Relaxed structures from a DFT study of In on Si's site at the perfect 60° dislocation in Si (Fd-3m)

They can include metastable forms and reference structures, such as a clean host or a free molecule. Learned potentials proposed many of the starting structures, and made any amorphous part.

The defect in the dipole's cell (InSi575, charge -1), relaxed in r2SCAN:
576
Lattice="18.2425 -18.9558 -1.0481 21.6862 18.9558 0.6063 0 0 15.3992" pbc="T T T"
Si 23.825 -0.408 -0.183
Si 25.962 0.444 -0.194
Si 17.627 -2.766 -0.062
Si 19.82 -16.203 0.007
Si 22.106 -15.403 0.021
Si 20.049 -6.724 0.05
Si 22.26 -5.927 0.048
Si 15.478 -3.601 0.007
Si 22.107 -3.562 -0.034
Si 24.316 -2.743 -0.015
Si 15.48 -15.432 0.064
Si 15.635 -13.082 0.133
Si 22.273 -13.035 0.07
Si 17.841 -12.251 0.087
Si 24.547 -12.272 0.111
Si 17.89 -9.892 0.105
Si 24.592 -9.877 0.108
Si 20.1 -9.087 0.081
Si 13.5 -6.834 0.144
Si 26.842 -6.651 0.122
Si 15.641 -5.953 0.086
Si 29.094 -3.305 0.14
Si 11.299 -3.181 0.142
Si 13.541 -9.152 0.173
Si 26.847 -9.077 0.167
Si 29.095 -5.759 0.185
Si 11.343 -9.88 0.341
Si 31.537 -2.633 0.349
Si 10.894 -0.933 0.33
Si 32.227 -0.323 0.444
Si 9.127 -6.142 0.481
Si 38.792 -0.429 0.509
Si 34.502 0.402 0.513
Si 6.913 -6.783 0.603
Si 9.144 -3.857 0.586
Si 34.946 2.736 0.727
Si 5.004 -2.73 0.754
Si 30.792 3.844 0.895
Si 33.023 6.77 0.878
Si 5.443 -0.401 0.968
Si 7.715 0.315 1.038
Si 1.143 0.41 0.971
Si 30.808 6.129 1
Si 8.404 2.622 1.133
Si 28.599 9.866 1.141
Si 29.044 0.917 1.151
Si 28.637 3.165 1.339
Si 10.845 3.291 1.341
Si 10.845 5.744 1.296
Si 26.436 6.82 1.337
Si 13.091 9.063 1.314
Si 26.4 9.14 1.309
Si 24.323 13.104 1.347
Si 17.671 5.87 1.433
Si 24.294 5.937 1.395
Si 19.903 6.541 1.438
Si 13.099 6.635 1.359
In 19.834 9.065 1.403
Si 15.349 9.861 1.373
Si 22.196 9.941 1.368
Si 15.389 12.256 1.37
Si 22.133 12.269 1.392
Si 17.666 13.012 1.411
Si 24.477 15.443 1.417
Si 15.606 2.696 1.495
Si 22.311 2.739 1.541
Si 17.803 3.52 1.514
Si 24.458 3.584 1.475
Si 17.828 15.382 1.46
Si 20.115 16.183 1.473
Si 13.97 -0.473 1.675
Si 20.54 -0.415 1.727
Si 16.106 0.367 1.663
Si 22.719 0.4 1.733
Si 27.184 -0.293 1.755
Si 18.755 -15.4 1.944
Si 18.757 -3.57 1.88
Si 25.545 -3.501 1.943
Si 14.372 -2.819 1.927
Si 20.941 -2.762 1.869
Si 16.519 -16.239 1.967
Si 18.928 -13.041 2
Si 21.166 -12.24 1.996
Si 21.218 -9.872 2.005
Si 16.795 -9.099 2.035
Si 23.455 -9.082 2.022
Si 16.738 -6.746 2.011
Si 23.419 -6.702 1.985
Si 18.922 -5.93 1.967
Si 25.654 -5.886 2.022
Si 12.361 -3.915 2.046
Si 27.784 -2.608 2
Si 14.575 -12.262 2.066
Si 14.612 -9.926 2.094
Si 27.971 -9.922 2.11
Si 30.228 -6.62 2.136
Si 12.434 -6.195 2.122
Si 32.518 -5.881 2.244
Si 10.239 -9.164 2.304
Si 32.637 -3.494 2.281
Si 34.985 -2.76 2.345
Si 31.167 0.714 2.264
Si 10.229 -6.864 2.366
Si 35.497 -0.429 2.433
Si 8.126 -2.951 2.548
Si 37.768 0.38 2.453
Si 5.866 -5.962 2.553
Si 5.94 -3.635 2.647
Si 33.954 3.617 2.668
Si 10.848 -0.9 2.776
Si 31.75 2.938 2.761
Si 34.055 5.946 2.773
Si 2.187 -0.399 2.898
Si 4.476 0.406 2.936
Si 8.57 -0.669 2.958
Si 4.952 2.742 2.994
Si 29.715 6.828 2.976
Si 29.702 9.131 3.036
Si 7.299 3.464 3.059
Si 7.42 5.855 3.093
Si 27.549 6.051 3.243
Si 9.709 6.597 3.197
Si 11.959 9.9 3.22
Si 25.34 9.933 3.25
Si 12.15 2.623 3.323
Si 14.293 5.878 3.306
Si 16.529 6.696 3.341
Si 23.184 6.733 3.314
Si 16.451 9.082 3.341
Si 23.176 9.094 3.297
Si 25.346 12.262 3.257
Si 21.009 13.022 3.327
Si 25.557 2.798 3.418
Si 14.396 3.492 3.384
Si 27.643 3.725 3.371
Si 21.017 5.865 3.377
Si 18.751 12.251 3.364
Si 21.186 15.383 3.388
Si 23.431 16.221 3.37
Si 12.691 0.303 3.502
Si 18.993 2.743 3.459
Si 21.192 3.523 3.471
Si 18.64 9.914 3.45
Si 17.222 -0.43 3.631
Si 19.384 0.397 3.623
Si 23.928 -0.395 3.683
Si 26.093 0.489 3.684
Si 22.11 -3.556 3.815
Si 17.635 -2.772 3.796
Si 24.326 -2.742 3.837
Si 19.82 -16.197 3.859
Si 15.465 -15.431 3.899
Si 22.102 -15.395 3.87
Si 22.27 -13.03 3.919
Si 17.84 -12.252 3.934
Si 20.1 -9.086 3.928
Si 20.05 -6.721 3.896
Si 15.641 -5.96 3.942
Si 22.263 -5.923 3.896
Si 15.489 -3.606 3.852
Si 11.223 -3 3.856
Si 15.63 -13.078 3.97
Si 24.544 -12.268 3.958
Si 17.889 -9.892 3.953
Si 24.59 -9.876 3.955
Si 26.845 -9.078 4.015
Si 13.513 -6.874 4.049
Si 26.837 -6.653 3.97
Si 29.087 -5.763 4.031
Si 29.078 -3.312 3.981
Si 13.546 -9.184 4.053
Si 11.34 -9.904 4.196
Si 31.503 -2.638 4.187
Si 32.057 -0.301 4.205
Si 9.139 -6.096 4.32
Si 34.401 0.413 4.321
Si 6.927 -6.755 4.446
Si 9.138 -3.797 4.412
Si 38.804 -0.43 4.365
Si 5.014 -2.748 4.621
Si 34.922 2.737 4.558
Si 33.014 6.745 4.735
Si 1.132 0.419 4.817
Si 30.8 3.786 4.77
Si 5.535 -0.424 4.858
Si 30.8 6.084 4.862
Si 7.879 0.288 4.975
Si 8.432 2.624 4.994
Si 28.622 9.892 4.994
Si 26.426 6.859 5.134
Si 26.424 9.171 5.143
Si 10.855 3.295 5.2
Si 10.847 5.745 5.15
Si 24.293 5.948 5.233
Si 13.096 6.635 5.21
Si 13.061 9.061 5.18
Si 15.305 9.857 5.239
Si 22.043 9.876 5.216
Si 22.095 12.238 5.244
Si 15.387 12.254 5.227
Si 24.307 13.062 5.208
Si 15.614 2.725 5.342
Si 28.715 2.985 5.325
Si 24.447 3.59 5.33
Si 17.675 5.909 5.283
Si 19.887 6.711 5.276
Si 19.821 9.083 5.28
Si 17.655 13.051 5.276
Si 17.823 15.406 5.326
Si 24.471 15.417 5.28
Si 20.114 16.187 5.323
Si 22.311 2.726 5.399
Si 17.83 3.541 5.364
Si 13.846 -0.504 5.498
Si 16.012 0.376 5.498
Si 20.553 -0.417 5.558
Si 22.723 0.392 5.56
Si 18.762 -3.574 5.734
Si 20.944 -2.764 5.719
Si 27.246 -0.319 5.678
Si 16.503 -16.232 5.81
Si 18.747 -15.402 5.793
Si 21.163 -12.242 5.847
Si 23.414 -6.707 5.836
Si 18.93 -5.932 5.818
Si 12.294 -3.739 5.81
Si 25.54 -3.51 5.796
Si 14.38 -2.812 5.764
Si 18.923 -13.042 5.851
Si 14.594 -12.275 5.921
Si 21.213 -9.874 5.855
Si 16.803 -9.096 5.886
Si 23.45 -9.087 5.871
Si 16.747 -6.743 5.862
Si 12.39 -6.064 5.939
Si 25.649 -5.893 5.874
Si 27.785 -2.638 5.858
Si 14.633 -9.95 5.953
Si 27.96 -9.919 5.965
Si 30.223 -6.613 5.986
Si 10.251 -9.144 6.149
Si 32.512 -5.868 6.089
Si 32.633 -3.475 6.124
Si 10.225 -6.841 6.206
Si 34.976 -2.735 6.197
Si 31.369 0.658 6.221
Si 35.454 -0.404 6.25
Si 37.747 0.388 6.284
Si 5.882 -5.959 6.407
Si 8.186 -2.951 6.421
Si 29.091 0.884 6.404
Si 5.982 -3.628 6.512
Si 33.998 3.628 6.53
Si 31.813 2.939 6.633
Si 34.073 5.953 6.628
Si 2.167 -0.396 6.727
Si 4.437 0.415 6.746
Si 4.949 2.746 6.835
Si 29.708 6.849 6.816
Si 8.77 -0.727 6.916
Si 7.297 3.478 6.9
Si 7.416 5.864 6.938
Si 29.716 9.15 6.884
Si 9.705 6.603 7.046
Si 27.574 3.893 7.136
Si 27.502 6.175 7.06
Si 23.139 9.088 7.137
Si 11.942 9.906 7.078
Si 25.328 9.91 7.086
Si 25.362 12.248 7.114
Si 12.153 2.593 7.181
Si 14.395 3.484 7.237
Si 14.283 5.87 7.158
Si 21.012 5.918 7.209
Si 16.518 6.688 7.194
Si 23.197 6.733 7.166
Si 16.476 9.07 7.158
Si 18.72 9.855 7.194
Si 18.765 12.227 7.184
Si 21.006 13.025 7.179
Si 21.178 15.385 7.236
Si 23.416 16.223 7.213
Si 18.999 2.748 7.311
Si 25.56 2.796 7.254
Si 21.184 3.555 7.3
Si 17.224 -0.419 7.446
Si 12.754 0.278 7.426
Si 23.827 -0.412 7.524
Si 19.4 0.4 7.454
Si 25.962 0.445 7.507
Si 17.629 -2.761 7.639
Si 19.819 -16.202 7.707
Si 22.105 -15.404 7.72
Si 20.048 -6.724 7.75
Si 22.259 -5.927 7.748
Si 15.48 -3.597 7.707
Si 22.107 -3.562 7.666
Si 24.317 -2.746 7.688
Si 15.481 -15.429 7.764
Si 15.636 -13.079 7.833
Si 22.27 -13.036 7.769
Si 24.544 -12.273 7.81
Si 17.842 -12.25 7.787
Si 17.89 -9.891 7.805
Si 24.582 -9.878 7.807
Si 20.1 -9.087 7.781
Si 13.503 -6.832 7.844
Si 26.838 -6.652 7.82
Si 15.644 -5.95 7.786
Si 29.091 -3.302 7.839
Si 11.3 -3.179 7.842
Si 13.549 -9.15 7.873
Si 26.833 -9.078 7.866
Si 29.089 -5.757 7.885
Si 11.353 -9.88 8.041
Si 31.531 -2.628 8.048
Si 10.894 -0.931 8.03
Si 32.226 -0.319 8.143
Si 9.129 -6.142 8.181
Si 38.791 -0.425 8.209
Si 34.497 0.416 8.213
Si 6.914 -6.783 8.303
Si 9.145 -3.856 8.286
Si 34.945 2.746 8.427
Si 4.989 -2.748 8.454
Si 30.795 3.843 8.594
Si 33.026 6.771 8.577
Si 5.434 -0.413 8.667
Si 7.709 0.309 8.737
Si 1.142 0.411 8.671
Si 30.811 6.128 8.699
Si 29.045 0.916 8.85
Si 8.4 2.618 8.832
Si 28.599 9.867 8.84
Si 28.641 3.164 9.039
Si 10.842 3.288 9.041
Si 10.84 5.742 8.995
Si 26.436 6.819 9.037
Si 13.08 9.061 9.013
Si 26.398 9.138 9.008
Si 24.3 13.066 9.048
Si 17.677 5.915 9.132
Si 24.292 5.94 9.095
Si 13.093 6.634 9.059
Si 19.891 6.711 9.131
Si 19.833 9.076 9.1
Si 15.339 9.86 9.073
Si 22.048 9.876 9.074
Si 22.093 12.236 9.094
Si 15.387 12.258 9.07
Si 17.663 13.024 9.111
Si 24.455 15.417 9.116
Si 15.625 2.727 9.195
Si 22.31 2.748 9.241
Si 17.834 3.549 9.215
Si 24.459 3.586 9.174
Si 17.825 15.395 9.16
Si 20.114 16.189 9.173
Si 13.978 -0.457 9.374
Si 20.541 -0.414 9.427
Si 16.117 0.389 9.363
Si 22.718 0.404 9.435
Si 27.185 -0.293 9.455
Si 18.755 -15.399 9.644
Si 18.758 -3.568 9.58
Si 25.546 -3.506 9.642
Si 14.378 -2.807 9.626
Si 20.942 -2.761 9.569
Si 16.518 -16.236 9.667
Si 18.927 -13.04 9.7
Si 21.166 -12.239 9.696
Si 21.216 -9.872 9.706
Si 16.798 -9.098 9.736
Si 23.452 -9.083 9.723
Si 16.739 -6.745 9.712
Si 23.418 -6.703 9.685
Si 18.923 -5.929 9.667
Si 25.654 -5.889 9.723
Si 12.367 -3.906 9.745
Si 27.783 -2.608 9.7
Si 14.576 -12.261 9.767
Si 14.615 -9.925 9.796
Si 27.959 -9.923 9.804
Si 30.223 -6.619 9.832
Si 12.438 -6.188 9.821
Si 32.514 -5.878 9.941
Si 10.247 -9.162 10
Si 32.633 -3.489 9.978
Si 34.977 -2.742 10.037
Si 31.168 0.715 9.966
Si 10.233 -6.862 10.065
Si 35.494 -0.416 10.129
Si 8.125 -2.952 10.246
Si 37.767 0.384 10.152
Si 5.865 -5.964 10.251
Si 5.938 -3.637 10.347
Si 33.954 3.62 10.371
Si 10.847 -0.897 10.475
Si 31.751 2.939 10.462
Si 34.055 5.948 10.475
Si 2.187 -0.4 10.596
Si 4.475 0.404 10.635
Si 8.569 -0.67 10.657
Si 4.95 2.741 10.693
Si 29.717 6.828 10.674
Si 29.712 9.131 10.728
Si 7.297 3.463 10.758
Si 7.417 5.854 10.792
Si 27.55 6.049 10.941
Si 9.705 6.596 10.896
Si 11.941 9.902 10.911
Si 25.31 9.935 10.927
Si 12.151 2.624 11.022
Si 14.287 5.878 11.005
Si 16.522 6.694 11.046
Si 23.189 6.73 11.021
Si 16.478 9.075 11.008
Si 23.134 9.086 10.999
Si 18.724 9.858 11.007
Si 18.767 12.23 11.034
Si 25.344 12.262 10.959
Si 21.011 13.027 11.03
Si 25.559 2.798 11.117
Si 14.398 3.495 11.084
Si 21.179 3.557 11.147
Si 27.646 3.723 11.07
Si 21.004 5.918 11.069
Si 21.186 15.388 11.087
Si 23.43 16.218 11.071
Si 12.691 0.305 11.202
Si 18.995 2.748 11.162
Si 17.224 -0.424 11.33
Si 19.388 0.401 11.323
Si 23.932 -0.402 11.376
Si 26.094 0.488 11.383
Si 22.111 -3.557 11.514
Si 17.636 -2.767 11.495
Si 24.328 -2.747 11.535
Si 19.82 -16.197 11.558
Si 15.465 -15.432 11.6
Si 22.102 -15.395 11.569
Si 22.27 -13.03 11.618
Si 17.84 -12.253 11.634
Si 20.1 -9.087 11.629
Si 20.05 -6.722 11.596
Si 15.642 -5.957 11.641
Si 22.263 -5.924 11.596
Si 15.49 -3.602 11.551
Si 11.223 -2.998 11.555
Si 15.63 -13.078 11.671
Si 24.544 -12.268 11.658
Si 17.889 -9.892 11.654
Si 24.59 -9.876 11.656
Si 26.845 -9.079 11.715
Si 13.514 -6.872 11.748
Si 26.838 -6.654 11.67
Si 29.088 -5.763 11.73
Si 29.079 -3.313 11.68
Si 13.546 -9.182 11.753
Si 11.34 -9.903 11.897
Si 31.503 -2.638 11.888
Si 32.057 -0.302 11.906
Si 9.14 -6.095 12.017
Si 34.401 0.413 12.023
Si 6.927 -6.755 12.143
Si 9.139 -3.797 12.11
Si 38.803 -0.43 12.063
Si 5.013 -2.748 12.321
Si 34.921 2.737 12.261
Si 33.014 6.745 12.436
Si 1.131 0.419 12.515
Si 30.801 3.786 12.47
Si 5.534 -0.424 12.557
Si 30.8 6.084 12.562
Si 7.878 0.288 12.674
Si 8.432 2.624 12.692
Si 28.622 9.892 12.673
Si 10.847 5.746 12.849
Si 26.425 6.858 12.83
Si 13.061 9.062 12.849
Si 26.423 9.17 12.813
Si 10.855 3.295 12.899
Si 24.293 5.947 12.944
Si 13.095 6.636 12.91
Si 19.821 9.082 12.924
Si 15.304 9.858 12.909
Si 22.044 9.876 12.935
Si 22.095 12.237 12.948
Si 15.387 12.255 12.918
Si 17.656 13.05 12.949
Si 24.307 13.062 12.91
Si 15.614 2.725 13.043
Si 28.715 2.985 13.025
Si 24.448 3.588 13.028
Si 17.675 5.91 12.986
Si 19.887 6.711 12.993
Si 17.823 15.405 12.996
Si 24.471 15.417 12.981
Si 20.114 16.187 13.021
Si 22.311 2.725 13.071
Si 17.83 3.541 13.067
Si 13.845 -0.504 13.197
Si 16.012 0.376 13.198
Si 22.723 0.391 13.241
Si 20.553 -0.418 13.257
Si 18.762 -3.575 13.433
Si 20.944 -2.764 13.418
Si 27.247 -0.32 13.378
Si 16.504 -16.234 13.51
Si 18.748 -15.404 13.493
Si 21.163 -12.243 13.547
Si 23.416 -6.707 13.536
Si 18.93 -5.932 13.517
Si 12.293 -3.739 13.509
Si 25.542 -3.512 13.496
Si 14.38 -2.812 13.464
Si 18.923 -13.044 13.551
Si 14.593 -12.276 13.622
Si 21.215 -9.875 13.556
Si 16.801 -9.097 13.586
Si 23.453 -9.087 13.573
Si 16.747 -6.743 13.561
Si 12.388 -6.064 13.637
Si 25.651 -5.894 13.575
Si 27.787 -2.639 13.559
Si 14.63 -9.951 13.654
Si 27.972 -9.918 13.661
Si 30.228 -6.614 13.683
Si 10.242 -9.144 13.845
Si 32.517 -5.871 13.787
Si 32.637 -3.479 13.821
Si 10.222 -6.841 13.905
Si 34.984 -2.753 13.887
Si 35.458 -0.417 13.945
Si 31.369 0.657 13.923
Si 37.748 0.384 13.984
Si 5.884 -5.957 14.105
Si 8.188 -2.95 14.119
Si 29.091 0.884 14.105
Si 5.985 -3.626 14.211
Si 33.998 3.625 14.233
Si 31.812 2.938 14.334
Si 34.072 5.951 14.329
Si 2.166 -0.395 14.426
Si 4.437 0.418 14.446
Si 4.951 2.748 14.534
Si 29.706 6.85 14.514
Si 8.771 -0.726 14.615
Si 7.299 3.479 14.599
Si 7.419 5.865 14.637
Si 29.705 9.15 14.576
Si 9.708 6.604 14.745
Si 27.571 3.894 14.834
Si 27.501 6.177 14.758
Si 16.445 9.077 14.824
Si 23.186 9.095 14.835
Si 11.96 9.905 14.769
Si 18.635 9.904 14.753
Si 25.36 9.909 14.763
Si 25.366 12.249 14.814
Si 12.152 2.591 14.879
Si 14.391 3.481 14.937
Si 14.289 5.87 14.858
Si 21.023 5.868 14.904
Si 16.523 6.692 14.898
Si 23.193 6.735 14.873
Si 18.748 12.242 14.855
Si 21.003 13.019 14.882
Si 21.177 15.379 14.934
Si 23.415 16.224 14.913
Si 18.997 2.744 15.013
Si 25.559 2.794 14.954
Si 21.196 3.523 14.978
Si 17.221 -0.425 15.145
Si 12.753 0.276 15.126
Si 19.397 0.397 15.153
